Relaxed structures from a DFT study of an O vacancy near the interface of amorphous Al2O3 on amorphous InGa3Zn2O8

They can include metastable forms and reference structures, such as a clean host or a free molecule. Learned potentials proposed many of the starting structures, and made any amorphous part.

A periodic cell (Al52Ga30In10O157Zn20), relaxed in r2SCAN:
269
Lattice="11 0 0 0 11 0 0 0 25.3497" pbc="T T T"
Ga 8.367 3.885 0.215
O 7.876 9.368 0.242
O 0.304 9.911 0.288
In 2.514 3.904 0.435
Zn 7.592 0.33 0.697
Zn 3.607 0.695 0.698
O 5.625 7.188 0.751
Ga 9.605 9.09 0.929
Ga 5.546 5.226 0.956
Ga 3.451 7.344 1.009
O 8.966 5.452 1.125
O 5.789 3.186 1.206
O 3.69 5.47 1.163
In 10.996 6.187 1.243
O 1.529 7.73 1.206
O 8.979 2.809 1.609
O 2.998 2.308 1.698
Zn 10.929 2.877 1.705
O 3.319 10.109 1.734
O 0.378 0.997 1.772
Zn 1.468 9.72 1.906
O 9.023 10.557 2.131
O 6.298 0.346 2.155
O 0.787 4.474 2.342
O 9.895 7.794 2.333
Ga 6.05 2.082 2.611
Zn 8.323 6.404 2.722
O 6.032 5.494 2.792
O 3.96 7.828 2.785
O 7.287 7.995 3.091
Ga 10.322 0.374 3.176
Zn 8.69 3.657 3.273
Ga 5.652 7.275 3.309
In 7.324 10.013 3.439
Ga 2.842 2.016 3.48
Ga 3.887 9.869 3.455
O 0.424 9.839 3.625
O 4.678 2.525 3.877
Zn 4.804 4.557 3.901
O 1.014 6.742 3.89
O 7.292 2.41 3.953
Ga 10.76 8.075 3.951
O 2.882 0.342 4.135
Ga 1.305 4.835 4.085
O 10.051 1.855 4.299
O 8.759 5.245 4.254
Zn 2.859 7.15 4.35
O 5.469 9.813 4.387
O 1.778 2.964 4.6
O 3.153 5.221 4.667
O 8.699 10.671 4.908
O 3.042 8.922 5.064
Ga 8.361 1.515 5.223
O 5.244 7.243 5.16
Zn 1.665 10.318 5.169
Ga 5.562 2.438 5.564
O 5.961 4.262 5.605
O 10.106 8.009 5.636
O 0.574 4.746 5.839
Zn 10.771 2.939 5.88
Ga 4.738 8.897 5.975
O 6.747 1.187 6.22
In 7.867 5.043 6.151
Zn 4.87 5.862 6.389
O 8.812 2.935 6.45
In 2.488 3.87 6.544
Zn 10.844 6.375 6.629
O 4.106 2.437 6.727
In 9.141 9.525 6.656
O 0.732 10.287 6.797
O 4.672 10.477 7.02
O 7.128 9.116 7.208
O 9.202 5.867 7.434
O 1.019 2.524 7.484
Ga 6.451 10.808 7.532
O 1.351 7.11 7.625
O 3.689 5.114 7.707
O 6.372 5.987 7.657
Zn 1.547 0.682 7.811
O 4.274 8.08 7.782
O 8.796 0.242 7.968
Ga 0.969 8.822 7.959
Ga 4.503 1.898 8.428
In 8.086 2.258 8.379
O 10.156 8.994 8.532
Zn 2.985 6.711 8.696
Ga 3.95 9.816 8.681
O 6.196 1.226 8.779
In 6.203 7.828 8.787
O 3.216 0.7 8.884
Ga 5.532 4.828 8.948
O 7.211 4.006 9.206
Zn 8.842 5.188 9.174
O 2.17 9.428 9.195
Ga 0.452 2.737 9.327
O 9.711 3.276 9.371
O 0.336 0.819 9.593
O 4.543 3.309 9.615
O 5.596 9.787 9.63
Ga 9.688 10.898 9.629
O 1.647 4.114 9.735
O 4.871 6.289 9.925
Ga 9.513 7.941 9.916
O 7.814 7.29 9.969
O 10.164 6.29 10.274
Zn 2.105 0.097 10.502
O 8.386 1.01 10.466
Zn 6.351 0.474 10.74
Ga 3.105 3.453 10.726
O 2.327 6.902 10.755
O 9.795 9.499 10.977
In 0.78 5.434 11.136
O 2.218 1.943 11.237
In 8.94 2.768 11.422
Zn 7.698 6.321 11.711
Ga 4.258 6.4 11.7
O 3.074 9.897 11.679
O 10.827 3.487 11.845
Ga 2.193 8.35 11.955
O 3.558 4.649 12.057
O 8.169 4.54 12.174
O 5.947 6.937 12.328
Ga 9.823 9.064 12.772
O 8.374 7.904 12.942
O 0.555 8.208 12.926
Ga 2.119 1.519 13.028
Ga 5.788 1.715 12.951
O 3.469 7.508 13.063
O 3.943 1.313 13.244
O 0.654 5.503 13.229
Zn 4.167 10.328 13.226
O 8.449 2.06 13.509
Al 10.993 3.905 13.546
Ga 6.605 8.198 13.501
O 1.267 10.996 13.514
O 6.063 3.476 13.555
Zn 4.217 4.048 13.76
Al 7.834 3.966 13.829
O 6.128 10.001 13.752
O 1.247 2.78 14.029
Al 0.666 6.929 14.199
O 9.63 10.119 14.277
O 9.576 4.11 14.603
Ga 9.352 0.991 14.745
O 7.433 5.526 14.765
Al 3.685 7.441 14.879
O 4.192 5.654 15.009
O 3.271 9.411 14.966
O 5.739 7.59 15.083
Al 1.747 10.487 15.094
O 5.669 1.427 15.167
O 2.028 6.728 15.242
O 10.257 7.266 15.166
Al 6.426 10.895 15.308
O 3.281 3.386 15.497
Al 5.854 5.759 15.642
Al 8.74 6.429 15.649
Al 9.858 8.987 15.723
Al 1.441 2.501 15.836
O 10.533 1.907 15.904
Al 2.544 5.069 15.861
O 8.066 0.25 15.96
O 2.229 0.92 15.984
O 8.245 8.2 16.014
Al 4.814 2.644 16.149
O 0.847 4.248 16.142
O 0.514 9.636 16.072
Al 9.9 3.619 16.386
O 5.821 4.104 16.49
O 5.694 9.8 16.469
Al 4.003 9.434 16.641
Al 6.584 8.226 16.712
O 8.152 2.833 16.897
O 8.998 5.188 16.914
O 3.949 7.699 16.856
O 6.678 6.396 17.167
Al 7.362 4.365 17.351
Al 8.011 1.194 17.501
O 4.329 1.902 17.648
O 2.688 5.312 17.599
O 2.848 10.178 17.62
O 1.59 2.51 17.801
Al 1.071 9.602 17.817
Al 2.698 1 17.926
Al 2.899 6.993 18.114
O 10.347 3.463 18.224
Al 1.239 4.347 18.233
O 1.435 7.938 18.221
O 6.574 0.607 18.327
O 10.268 9.11 18.303
O 6.907 8.562 18.43
O 9.403 0.824 18.524
O 0.929 0.21 18.622
Al 10.973 1.814 18.589
O 0.17 5.732 18.591
Al 7.305 6.848 18.905
Al 9.524 5.05 18.982
Al 10.793 7.437 18.997
O 7.57 4.746 19.066
O 9.037 6.845 19.106
Al 5.165 1.546 19.21
Al 6.436 10.069 19.39
Al 9.516 10.269 19.424
O 3.441 0.908 19.676
O 3.545 6.821 19.733
O 4.791 9.348 19.656
O 1.956 4.25 20.016
O 6.009 2.905 20.119
O 6.035 6.443 20.073
O 0.536 1.905 20.294
O 8.004 10.068 20.256
Al 1.05 0.158 20.518
Al 6.211 4.699 20.507
O 5.77 0.463 20.625
Al 4.977 7.825 20.637
O 2.151 9.729 20.604
O 9.851 4.693 20.704
O 0.238 7.486 20.714
Al 3.834 10.45 20.693
Al 3.011 5.498 20.76
O 10.481 10.386 20.856
Al 1.41 3.058 21.225
O 4.44 4.622 21.368
Al 6.624 1.818 21.474
Al 1.792 8.14 21.547
Al 0.128 5.811 21.56
O 6.314 8.557 21.64
O 1.898 6.246 21.902
O 3.666 8.197 21.885
Al 7.673 9.55 21.922
O 8.309 2.337 21.96
O 7.25 4.882 22.024
Al 8.92 4.187 22.143
O 2.781 2.457 22.241
O 1.108 0.396 22.317
O 0.538 4.005 22.398
O 3.994 10.921 22.498
Al 10.705 10.185 22.642
Al 4.205 3.426 22.661
O 5.695 2.481 22.841
O 9.879 6.02 22.813
O 9.17 9.053 22.753
O 7.177 0.094 22.865
Al 2.58 0.845 23.062
O 0.896 8.821 23.058
Al 6.649 5.772 23.445
Al 8.519 1.363 23.457
O 5.07 6.382 23.458
Al 4.294 7.912 23.483
Al 5.452 10.801 23.542
Al 9.33 7.468 23.572
O 10.018 0.485 23.906
O 9.323 3.733 23.923
Al 0.088 3.989 24.064
O 7.654 7.109 24.057
O 5.46 9.142 24.166
O 4.098 3.506 24.427
O 2.971 8.024 24.648
O 2.168 0.595 24.723
Al 5.753 2.608 24.762
O 6.697 4.575 24.824
Al 1.147 8.396 24.797
O 5.163 0.882 24.9
O 7.58 1.927 24.864
O 0.978 5.181 24.999
O 10.349 7.713 25.011
O 0.554 2.622 25.098
Al 6.658 8.198 25.085
Al 0.455 0.774 25.247

A periodic cell (Al52Ga30In10O157Zn20, charge +1, net moment 1 μB), relaxed in r2SCAN:
269
Lattice="11 0 0 0 11 0 0 0 25.3497" pbc="T T T"
Ga 8.339 3.885 0.199
O 7.822 9.379 0.227
O 0.262 9.907 0.269
In 2.483 3.908 0.434
Zn 7.499 0.332 0.707
Zn 3.588 0.698 0.706
O 5.579 7.175 0.717
Ga 9.556 9.111 0.902
Ga 5.512 5.22 0.97
Ga 3.435 7.335 0.999
O 8.926 5.449 1.135
O 5.745 3.197 1.205
O 3.655 5.465 1.171
In 10.959 6.198 1.245
O 1.502 7.732 1.201
O 8.981 2.813 1.574
O 0.355 0.988 1.749
O 2.952 2.302 1.694
Zn 10.917 2.867 1.67
O 3.279 10.128 1.763
Zn 1.433 9.71 1.873
O 8.956 10.572 2.111
O 6.23 0.371 2.207
O 0.755 4.462 2.312
O 9.826 7.816 2.305
Ga 6.014 2.126 2.631
Zn 8.258 6.439 2.692
O 5.987 5.501 2.809
O 3.93 7.818 2.782
Ga 10.26 0.398 3.128
O 7.223 8.007 3.095
Zn 8.691 3.754 3.188
Ga 5.604 7.271 3.367
Ga 2.782 2.012 3.469
Ga 3.86 9.875 3.468
In 7.269 10.02 3.451
O 0.354 9.846 3.569
O 0.895 6.725 3.843
O 7.297 2.546 3.877
O 4.609 2.564 3.874
Zn 4.745 4.603 3.934
Ga 10.673 8.087 3.926
Ga 1.204 4.818 4.059
O 2.906 0.364 4.202
O 8.721 5.304 4.243
O 10.02 1.87 4.26
Zn 2.749 7.125 4.263
O 5.42 9.724 4.427
O 1.713 2.943 4.612
O 3.046 5.217 4.638
O 8.636 10.722 4.895
O 2.951 8.873 5.024
Zn 1.565 10.274 5.05
Ga 8.296 1.586 5.126
O 5.193 7.15 5.209
Ga 5.369 2.45 5.587
O 5.846 4.233 5.678
O 10.134 8.132 5.656
Zn 10.769 2.869 5.841
O 0.464 4.743 5.808
O 6.6 1.156 5.968
Ga 4.603 8.79 5.962
In 7.839 4.997 6.121
O 8.749 2.926 6.433
In 2.4 3.999 6.511
Zn 4.846 5.828 6.539
Zn 10.798 6.425 6.595
In 9.129 9.636 6.664
O 3.919 2.324 6.798
O 0.994 10.509 6.817
O 4.503 10.43 6.981
Zn 2.266 0.898 7.25
Ga 6.294 10.85 7.229
O 7.131 9.225 7.253
O 9.182 5.85 7.407
O 1.077 2.505 7.453
O 1.336 7.202 7.501
O 6.411 5.884 7.729
O 3.529 5.155 7.759
O 4.343 8.025 7.782
Ga 1.025 8.945 7.813
O 9.065 0.369 7.933
In 8.181 2.248 8.395
Ga 4.562 1.956 8.53
O 10.239 9.078 8.498
O 6.241 1.177 8.596
Zn 2.908 6.798 8.657
Ga 3.984 9.76 8.705
In 6.287 7.807 8.777
O 3.305 0.706 8.975
O 2.235 9.323 9.136
Ga 0.513 2.627 9.225
Ga 5.746 4.817 9.157
Zn 8.983 5.167 9.163
O 7.364 3.943 9.408
O 9.827 3.275 9.469
Ga 9.775 10.892 9.626
O 4.615 3.358 9.682
O 5.542 9.661 9.738
O 0.334 0.894 9.932
O 7.956 7.329 9.918
Ga 9.674 7.95 9.867
O 5.063 6.306 10.002
O 1.652 3.813 10.124
O 10.338 6.284 10.182
Zn 1.956 10.96 10.287
Zn 6.547 0.193 10.434
O 8.366 0.966 10.422
O 2.448 6.936 10.735
Ga 3.265 3.322 10.943
O 9.91 9.492 10.972
In 0.955 5.515 11.126
In 8.929 2.734 11.433
O 2.896 9.94 11.618
O 2.776 1.69 11.665
Ga 4.395 6.436 11.732
Zn 7.799 6.448 11.676
O 5.653 1.16 11.901
Ga 2.24 8.332 12.033
O 8.356 4.629 12.141
O 3.673 4.683 12.113
Zn 4.125 0.166 12.168
O 10.773 2.72 12.346
O 6.059 6.932 12.43
Ga 1.226 1.558 12.71
Ga 9.876 9.076 12.774
O 8.443 7.921 12.934
O 0.57 8.117 12.925
O 3.543 7.509 13.047
O 0.441 5.382 13.144
O 8.273 1.715 13.415
Ga 6.42 1.8 13.419
O 1.084 10.958 13.504
Ga 6.677 8.277 13.558
O 6.231 3.626 13.65
Al 0.057 3.798 13.847
Zn 4.328 4.142 13.812
Al 7.877 4.359 13.804
O 6.412 10.076 13.798
O 1.522 2.788 14.011
Al 0.559 6.814 14.17
O 9.622 10.06 14.32
O 9.432 3.96 14.605
Ga 9.306 0.879 14.754
O 7.474 5.752 14.806
Al 3.64 7.487 14.862
O 4.219 5.707 15.035
O 3.16 9.316 15.037
Al 1.759 10.474 15.043
O 5.566 1.427 15.094
O 1.997 6.654 15.113
O 5.757 7.678 15.142
O 10.24 7.236 15.243
Al 6.372 10.85 15.356
O 3.35 3.422 15.53
Al 5.864 5.873 15.687
O 10.519 1.884 15.782
Al 1.555 2.479 15.786
O 0.769 4.216 15.812
Al 2.516 5.068 15.811
Al 9.907 8.984 15.765
Al 8.695 6.543 15.862
O 7.989 0.292 16.001
O 2.289 0.886 15.966
O 8.275 8.303 16.135
O 0.524 9.674 16.093
Al 4.833 2.705 16.207
Al 9.835 3.547 16.382
O 5.855 4.16 16.493
O 5.616 9.833 16.541
Al 3.933 9.386 16.657
Al 6.581 8.304 16.767
O 8.997 5.149 16.938
O 3.923 7.644 16.878
O 8.132 2.812 16.971
O 6.756 6.449 17.185
Al 7.366 4.354 17.398
Al 7.988 1.175 17.56
O 2.577 5.283 17.553
O 4.354 1.906 17.659
O 1.604 2.546 17.728
O 2.85 10.168 17.683
Al 1.082 9.611 17.828
Al 2.708 0.985 17.922
Al 2.86 6.954 18.116
O 10.387 3.455 18.186
O 1.415 7.926 18.206
O 10.279 9.12 18.324
O 6.557 0.601 18.377
Al 1.244 4.322 18.355
O 9.417 0.821 18.523
O 6.889 8.582 18.492
O 0.941 0.238 18.61
Al 10.981 1.803 18.578
O 0.169 5.717 18.618
Al 7.3 6.873 18.949
Al 9.516 5.052 18.984
Al 10.795 7.441 19.003
O 7.565 4.754 19.097
O 9.039 6.85 19.077
Al 5.157 1.543 19.242
Al 9.51 10.27 19.437
Al 6.409 10.066 19.465
O 3.426 0.928 19.682
O 3.523 6.784 19.723
O 4.75 9.353 19.661
O 6.003 2.902 20.134
O 1.973 4.233 20.052
O 6.013 6.44 20.082
O 0.541 1.927 20.274
O 8.004 10.116 20.281
Al 1.043 0.174 20.52
Al 6.193 4.696 20.53
Al 4.953 7.831 20.629
O 2.126 9.737 20.605
O 5.738 0.461 20.66
O 9.842 4.685 20.697
O 0.223 7.486 20.72
Al 3.808 10.456 20.699
Al 3.009 5.503 20.803
O 10.481 10.398 20.857
Al 1.401 3.044 21.262
O 4.432 4.612 21.383
Al 6.614 1.811 21.497
Al 0.11 5.811 21.57
Al 1.768 8.15 21.553
O 6.313 8.594 21.583
O 1.876 6.251 21.917
O 3.643 8.191 21.873
Al 7.667 9.572 21.936
O 8.296 2.34 21.965
O 7.236 4.882 22.031
Al 8.905 4.191 22.144
O 1.089 0.426 22.315
O 2.77 2.454 22.262
O 0.519 4.013 22.4
O 3.967 10.915 22.505
Al 10.69 10.199 22.644
Al 4.193 3.421 22.677
O 9.842 6.016 22.801
O 9.159 9.058 22.754
O 7.159 0.107 22.876
O 5.676 2.474 22.855
Al 2.563 0.84 23.077
O 0.881 8.836 23.054
Al 6.623 5.77 23.449
O 5.048 6.385 23.416
Al 8.505 1.381 23.474
Al 4.26 7.906 23.477
Al 5.43 10.804 23.542
Al 9.301 7.466 23.564
O 10.002 0.494 23.902
O 9.306 3.724 23.919
O 7.625 7.114 24.046
Al 0.069 3.988 24.067
O 5.433 9.136 24.139
O 4.075 3.504 24.436
O 2.941 8.017 24.641
O 2.151 0.564 24.73
Al 5.729 2.61 24.772
O 6.67 4.578 24.824
Al 1.115 8.389 24.791
O 5.153 0.871 24.916
O 7.548 1.934 24.873
O 0.942 5.189 25
O 10.319 7.709 25
O 0.56 2.615 25.072
Al 6.62 8.194 25.072
Al 0.435 0.768 25.233

A periodic cell (Al52Ga30In10O157Zn20, charge +2), relaxed in r2SCAN:
269
Lattice="11 0 0 0 11 0 0 0 25.3497" pbc="T T T"
Ga 8.351 3.882 0.213
O 7.849 9.377 0.235
O 0.279 9.915 0.283
In 2.504 3.914 0.425
Zn 7.536 0.327 0.69
Zn 3.599 0.701 0.693
O 5.606 7.195 0.734
Ga 5.533 5.229 0.944
Ga 9.581 9.104 0.914
Ga 3.439 7.344 0.993
O 8.948 5.448 1.135
O 5.783 3.197 1.202
O 3.678 5.473 1.17
In 10.976 6.197 1.234
O 1.516 7.733 1.2
O 8.971 2.812 1.61
O 2.983 2.313 1.682
Zn 10.915 2.884 1.685
O 3.296 10.114 1.722
O 0.372 1.006 1.765
Zn 1.447 9.714 1.887
O 8.983 10.568 2.124
O 6.257 0.359 2.173
O 0.772 4.475 2.325
O 9.86 7.805 2.32
Ga 6.028 2.102 2.61
Zn 8.299 6.426 2.708
O 6.017 5.497 2.783
O 3.938 7.832 2.771
Ga 10.289 0.394 3.137
O 7.259 7.999 3.106
Zn 8.656 3.723 3.228
Ga 5.626 7.273 3.297
Ga 3.871 9.879 3.431
In 7.286 10.015 3.427
Ga 2.806 2.02 3.455
O 0.374 9.844 3.588
O 7.268 2.478 3.937
O 4.636 2.553 3.858
Zn 4.755 4.584 3.865
O 0.944 6.732 3.884
Ga 10.711 8.086 3.941
O 2.89 0.357 4.135
Ga 1.251 4.831 4.064
O 10.027 1.849 4.294
O 8.743 5.277 4.264
Zn 2.797 7.145 4.28
O 5.43 9.795 4.397
O 1.74 2.95 4.598
O 3.101 5.218 4.663
O 8.622 10.702 4.91
O 2.959 8.907 5.029
O 5.191 7.217 5.145
Zn 1.61 10.334 5.078
Ga 8.324 1.556 5.18
Ga 5.486 2.475 5.54
O 5.896 4.282 5.603
O 10.108 8.064 5.656
Zn 10.732 2.933 5.831
O 0.528 4.728 5.824
Ga 4.635 8.85 5.928
O 6.681 1.218 6.149
In 7.821 5.027 6.135
Zn 4.823 5.86 6.399
O 8.772 2.931 6.464
In 2.466 3.909 6.488
Zn 10.761 6.355 6.575
In 9.116 9.607 6.641
O 4.039 2.435 6.725
O 0.664 10.372 6.709
O 4.548 10.443 6.974
O 7.119 9.19 7.241
Ga 6.318 10.833 7.342
O 9.166 5.811 7.445
O 0.987 2.538 7.501
O 1.294 7.084 7.543
Zn 1.665 0.715 7.595
O 3.634 5.113 7.746
O 6.343 5.962 7.652
O 4.263 8.034 7.739
Ga 0.891 8.814 7.75
O 8.902 0.334 7.976
Ga 4.448 1.915 8.433
In 8.026 2.243 8.382
O 10.135 9.002 8.476
Zn 2.927 6.766 8.631
Ga 3.895 9.759 8.64
O 6.123 1.157 8.7
In 6.205 7.808 8.744
O 3.15 0.717 8.857
Ga 5.478 4.821 8.95
O 2.098 9.418 8.963
O 7.148 3.966 9.204
Zn 8.772 5.164 9.185
Ga 0.36 2.69 9.256
O 9.654 3.25 9.546
O 4.474 3.307 9.628
O 5.478 9.66 9.651
Ga 9.627 10.89 9.651
O 0.249 0.865 9.787
Ga 9.55 7.917 9.84
O 7.842 7.288 9.919
O 4.942 6.3 9.951
O 1.508 3.849 10.147
O 10.175 6.256 10.24
Zn 1.906 10.975 10.283
Zn 6.307 0.203 10.537
O 8.222 0.921 10.492
O 2.352 6.936 10.674
Ga 3.162 3.328 10.894
O 9.821 9.472 10.944
In 0.856 5.576 11.112
O 2.986 9.829 11.364
O 2.614 1.679 11.517
In 8.867 2.639 11.504
Ga 4.365 6.411 11.71
Zn 7.742 6.381 11.672
Ga 2.221 8.333 11.963
O 5.375 1.026 12.054
O 8.266 4.546 12.122
O 3.618 4.663 12.082
O 6.018 6.911 12.414
Zn 3.73 0.153 12.481
O 10.685 2.552 12.474
Ga 1.233 1.561 12.749
Ga 9.813 9.016 12.738
O 8.411 7.865 12.927
O 0.547 8.104 12.862
O 3.501 7.501 13.009
O 0.407 5.346 13.127
Ga 6.292 1.748 13.439
O 8.157 1.716 13.435
O 1.717 10.952 13.45
Ga 6.652 8.25 13.557
O 6.159 3.586 13.661
Zn 4.277 4.139 13.791
Al 7.82 4.304 13.809
O 6.488 10.049 13.839
Al 0.049 3.774 13.903
O 1.572 2.813 13.99
Al 0.571 6.801 14.126
O 9.755 10.113 14.238
O 9.397 3.957 14.593
Ga 9.259 0.904 14.734
O 7.454 5.733 14.782
Al 3.664 7.481 14.841
O 4.216 5.7 15.013
O 2.001 6.664 15.086
O 5.753 7.664 15.14
O 3.273 9.288 15.082
Al 1.911 10.454 15.131
O 5.55 1.39 15.154
O 10.252 7.244 15.185
Al 6.392 10.825 15.39
O 3.35 3.431 15.55
O 10.522 1.899 15.698
Al 5.857 5.869 15.694
Al 9.951 8.996 15.711
Al 1.606 2.509 15.789
O 0.759 4.219 15.762
Al 2.518 5.088 15.806
Al 8.709 6.532 15.813
O 8.021 0.27 16.009
O 2.32 0.918 16.002
O 8.311 8.31 16.087
O 0.573 9.677 16.063
Al 4.836 2.709 16.231
Al 9.823 3.542 16.376
O 5.857 4.167 16.501
O 5.665 9.799 16.58
Al 4 9.32 16.737
Al 6.644 8.29 16.776
O 9.009 5.152 16.911
O 3.954 7.584 16.91
O 8.132 2.807 16.957
O 6.79 6.449 17.172
Al 7.381 4.362 17.391
O 2.57 5.271 17.547
Al 7.999 1.172 17.569
O 2.857 10.162 17.647
O 4.358 1.923 17.687
O 1.606 2.564 17.727
Al 1.094 9.604 17.828
Al 2.721 0.987 17.935
Al 2.864 6.928 18.133
O 10.384 3.45 18.173
O 1.431 7.917 18.197
O 10.305 9.122 18.315
O 6.569 0.594 18.38
Al 1.261 4.317 18.384
O 9.443 0.823 18.507
O 6.939 8.568 18.502
O 0.966 0.242 18.598
Al 10.996 1.808 18.585
O 0.185 5.708 18.618
Al 9.534 5.046 18.992
Al 7.326 6.858 18.959
Al 10.813 7.436 19.004
O 7.587 4.753 19.091
O 9.063 6.843 19.082
Al 5.172 1.533 19.254
Al 9.537 10.274 19.429
Al 6.43 10.043 19.485
O 4.752 9.342 19.617
O 3.432 0.912 19.688
O 3.531 6.769 19.735
O 6.027 2.889 20.142
O 1.99 4.233 20.071
O 6.026 6.428 20.077
O 0.564 1.929 20.271
O 8.036 10.149 20.277
Al 1.074 0.173 20.514
Al 6.207 4.684 20.536
Al 4.965 7.824 20.606
O 2.144 9.726 20.596
O 5.742 0.443 20.663
O 9.864 4.681 20.702
O 0.248 7.476 20.718
Al 3.829 10.437 20.699
Al 3.027 5.498 20.829
O 10.512 10.396 20.846
Al 1.416 3.036 21.276
O 4.455 4.608 21.394
Al 6.639 1.79 21.504
O 6.337 8.63 21.512
Al 0.131 5.808 21.581
Al 1.785 8.15 21.555
O 1.896 6.254 21.939
O 3.671 8.199 21.863
Al 7.694 9.588 21.926
O 8.32 2.344 21.961
O 7.256 4.883 22.028
Al 8.922 4.187 22.146
O 1.11 0.431 22.305
O 2.792 2.454 22.27
O 0.534 4.008 22.41
O 3.98 10.908 22.506
Al 10.711 10.207 22.637
Al 4.218 3.413 22.682
O 9.179 9.065 22.748
O 9.863 6.015 22.809
O 7.178 0.122 22.865
O 5.7 2.465 22.857
Al 2.581 0.838 23.076
O 0.898 8.844 23.054
Al 6.647 5.775 23.443
O 5.074 6.399 23.424
Al 8.538 1.4 23.474
Al 4.277 7.915 23.473
Al 5.449 10.812 23.535
Al 9.324 7.473 23.561
O 10.026 0.501 23.902
O 9.318 3.718 23.927
O 7.646 7.123 24.036
Al 0.079 3.991 24.075
O 5.469 9.138 24.115
O 4.104 3.511 24.44
O 2.959 8.028 24.636
O 2.158 0.577 24.728
Al 5.751 2.605 24.772
O 6.692 4.588 24.822
Al 1.131 8.402 24.792
O 5.169 0.872 24.912
O 7.574 1.937 24.875
O 0.965 5.192 24.998
O 10.337 7.717 25.002
O 0.562 2.625 25.093
Al 6.644 8.2 25.067
Al 0.448 0.777 25.244
